Relaxed structures: Pnma NdBO3(101) on P63mc ZnO(10-10)

1 cell of NdBO3(101) on 3 of ZnO(10-10), with [010] along [0001]; the film is strained by +3.2% and −1.9% in the plane and −0.5% along its normal. The learned potential PET-MAD placed the film on the substrate, for up to three pairs of terminations. DFT then relaxed up to 6 Å on each side of the interface, with the rest of the substrate held and the rest of the film rigid, and the same atoms of each slab alone.

The interface (16 B, 16 Nd, 96 O and 48 Zn atoms), relaxed in r2SCAN+rVV10:
176
Lattice="0 5.2019 0 -9.6961 0 0 0 0 53.76" pbc="T T F"
O -8.083 3.217 6.84
O -4.851 3.217 6.84
O -1.619 3.217 6.84
Zn -8.087 5.027 7.164
Zn -4.855 5.027 7.164
Zn -1.623 5.027 7.164
Zn -6.467 2.608 7.642
Zn -3.235 2.608 7.642
Zn -0.003 2.608 7.642
O -6.471 0.644 7.769
O -3.239 0.644 7.769
O -0.007 0.644 7.769
O -6.465 3.235 9.598
O -3.233 3.235 9.598
O -0.001 3.235 9.598
Zn -6.465 5.194 9.671
Zn -3.233 5.194 9.671
Zn -0.001 5.194 9.671
O -8.081 0.644 10.548
O -4.849 0.644 10.548
O -1.617 0.644 10.548
Zn -8.081 2.624 10.516
Zn -4.849 2.624 10.516
Zn -1.617 2.624 10.516
Zn -8.08 0.002 12.402
Zn -4.848 0.002 12.402
Zn -1.616 0.002 12.402
O -8.08 3.228 12.402
O -4.848 3.228 12.402
O -1.616 3.228 12.402
O -6.464 0.627 13.335
O -3.232 0.627 13.335
O 0 0.627 13.335
Zn -6.464 2.603 13.335
Zn -3.232 2.603 13.335
Zn 0 2.603 13.335
Zn -6.464 0.002 15.201
Zn -3.232 0.002 15.201
Zn 0 0.002 15.201
O -6.464 3.228 15.201
O -3.232 3.228 15.201
O 0 3.228 15.201
O -8.08 0.627 16.134
O -4.848 0.627 16.134
O -1.616 0.627 16.134
Zn -8.08 2.603 16.134
Zn -4.848 2.603 16.134
Zn -1.616 2.603 16.134
Zn -8.08 0.002 18
Zn -4.848 0.002 18
Zn -1.616 0.002 18
O -8.08 3.228 18
O -4.848 3.228 18
O -1.616 3.228 18
O -6.464 0.627 18.933
O -3.232 0.627 18.933
O 0 0.627 18.933
Zn -6.464 2.603 18.933
Zn -3.232 2.603 18.933
Zn 0 2.603 18.933
Zn -6.464 0.002 20.799
Zn -3.232 0.002 20.799
Zn 0 0.002 20.799
O -6.464 3.228 20.799
O -3.232 3.228 20.799
O 0 3.228 20.799
O -8.08 0.627 21.732
O -4.848 0.627 21.732
O -1.616 0.627 21.732
Zn -8.08 2.603 21.732
Zn -4.848 2.603 21.732
Zn -1.616 2.603 21.732
Zn -8.055 0.012 23.622
Zn -4.96 0.002 23.576
Zn -1.555 0.006 23.596
O -8.012 3.235 23.591
O -4.876 3.231 23.61
O -1.635 3.227 23.609
O -3.264 0.636 24.293
Zn -9.665 2.583 24.391
Zn -3.269 2.569 24.518
O -9.656 0.629 24.56
Zn -6.435 2.599 24.598
O -6.492 0.626 24.651
Zn -3.351 5.083 26.06
O -9.618 3.278 26.248
O -3.294 3.16 26.446
Zn -0.006 0.013 26.529
O -6.436 3.25 26.51
Zn -6.43 0.033 26.607
O -1.791 0.593 26.926
Zn -1.536 2.487 26.926
Zn -8.097 2.512 27.065
O -4.698 0.599 27.197
O -8.091 0.675 27.537
Zn -4.887 2.523 27.497
O -0.825 2.183 28.871
Nd -2.885 0.568 29.131
O -0.74 4.572 29.06
B -1.327 3.381 29.33
O -5.077 2.103 29.448
O -4.98 4.932 29.834
Nd -8.832 0.797 29.949
B -5.612 0.927 29.977
O -2.552 3.388 29.955
O -8.078 3.538 30.421
O -6.683 1.033 30.821
Nd -5.895 3.445 31.439
B -9.072 3.473 31.356
O -2.501 0.762 31.467
O -9.626 2.274 31.753
O -9.639 4.634 31.839
B -3.671 0.814 32.164
Nd -2.163 3.459 32.339
O -4.242 2.021 32.502
O -4.219 4.852 32.673
O -7.117 4.623 33.417
O -7.086 2.241 33.466
Nd -9.166 0.861 33.73
B -7.651 3.432 33.868
O -1.754 2.012 34.198
O -1.616 4.858 34.303
Nd -5.431 0.822 34.524
O -8.801 3.414 34.602
B -2.252 0.826 34.663
O -4.81 3.398 35.114
O -3.269 0.853 35.565
B -5.827 3.432 36.016
O -8.975 0.835 36.076
Nd -2.648 3.436 36.158
O -6.459 4.606 36.374
O -6.329 2.249 36.482
B -0.417 0.854 36.812
Nd -8.602 3.442 36.957
O -1.028 2.028 37.197
O -0.921 4.875 37.303
O -3.939 4.582 38.009
O -3.828 2.229 38.11
Nd -5.953 0.817 38.352
B -4.442 3.401 38.496
O -8.229 2.012 38.829
O -8.091 4.858 38.933
Nd -2.21 0.822 39.155
O -5.58 3.414 39.232
B -8.728 0.826 39.293
O -1.59 3.398 39.745
O -0.048 0.853 40.195
B -2.606 3.432 40.646
O -5.755 0.835 40.706
Nd -9.123 3.436 40.788
O -3.239 4.606 41.005
O -3.108 2.249 41.113
B -6.887 0.824 41.489
Nd -5.389 3.409 41.621
O -7.439 2.009 41.92
O -7.415 4.842 41.953
O -0.619 4.596 42.745
O -0.586 2.226 42.801
Nd -2.692 0.805 43.051
B -1.149 3.409 43.184
O -4.912 1.987 43.647
O -4.901 4.82 43.652
O -2.333 3.416 43.886
Nd -8.658 0.806 44.069
B -5.457 0.801 44.093
O -7.9 3.403 44.7
O -6.43 0.8 45.043
O -2.481 0.821 45.464
B -9.034 3.4 45.484
Nd -5.7 3.402 45.525
O -9.632 2.221 45.83
O -9.67 4.579 45.77
Nd -2.065 3.39 46.167
B -3.608 0.804 46.283
O -4.108 2.023 46.666
O -4.09 4.775 46.651

The strained slab of Pnma NdBO3(101) alone (16 B, 16 Nd and 48 O atoms), relaxed in r2SCAN+rVV10:
80
Lattice="0 5.2019 0 -9.6961 0 0 0 0 32" pbc="T T F"
O -0.719 2.26 7.167
O -0.759 4.722 7.197
B -1.231 3.479 7.535
Nd -2.756 0.921 7.66
O -4.88 2.068 7.923
O -4.83 4.918 7.987
B -5.491 0.888 8.245
Nd -8.874 0.882 8.322
O -2.38 3.441 8.325
O -8.082 3.485 8.774
O -6.658 0.879 8.975
Nd -5.846 3.484 9.627
B -9.072 3.482 9.702
O -2.471 0.86 9.884
O -9.635 2.294 10.136
O -9.644 4.666 10.133
B -3.683 0.876 10.54
Nd -2.15 3.486 10.69
O -4.252 2.069 10.889
O -4.228 4.889 10.96
O -7.113 4.655 11.75
O -7.086 2.263 11.778
Nd -9.139 0.877 12.091
B -7.638 3.458 12.19
O -1.74 2.041 12.543
O -1.602 4.887 12.648
Nd -5.417 0.851 12.869
O -8.788 3.442 12.946
B -2.239 0.855 13.007
O -4.797 3.427 13.459
O -3.255 0.882 13.909
O -8.962 0.864 14.42
B -5.813 3.461 14.361
Nd -2.635 3.465 14.502
O -6.446 4.635 14.719
O -6.315 2.277 14.827
B -0.403 0.883 15.157
Nd -8.588 3.471 15.302
O -1.014 2.057 15.541
O -0.907 4.904 15.648
O -3.925 4.611 16.353
O -3.814 2.258 16.454
Nd -5.939 0.846 16.696
B -4.428 3.43 16.841
O -8.216 2.041 17.173
O -8.078 4.887 17.278
Nd -2.197 0.851 17.499
B -8.714 0.855 17.638
O -5.567 3.442 17.576
O -1.576 3.427 18.089
O -0.035 0.882 18.54
B -2.593 3.461 18.991
O -5.741 0.864 19.051
Nd -9.11 3.465 19.133
O -3.225 4.635 19.349
O -3.095 2.277 19.457
B -6.873 0.853 19.833
Nd -5.375 3.438 19.965
O -7.426 2.038 20.265
O -7.401 4.871 20.297
O -0.573 2.255 21.145
O -0.606 4.625 21.09
Nd -2.678 0.834 21.396
B -1.135 3.438 21.529
O -4.898 2.016 21.991
O -4.888 4.849 21.997
O -2.32 3.445 22.231
Nd -8.644 0.835 22.414
B -5.443 0.83 22.438
O -7.886 3.432 23.045
O -6.416 0.829 23.387
O -2.468 0.85 23.808
B -9.021 3.429 23.828
Nd -5.687 3.431 23.87
O -9.657 4.607 24.114
O -9.619 2.25 24.174
Nd -2.051 3.419 24.512
B -3.595 0.833 24.627
O -4.095 2.052 25.01
O -4.076 4.804 24.995
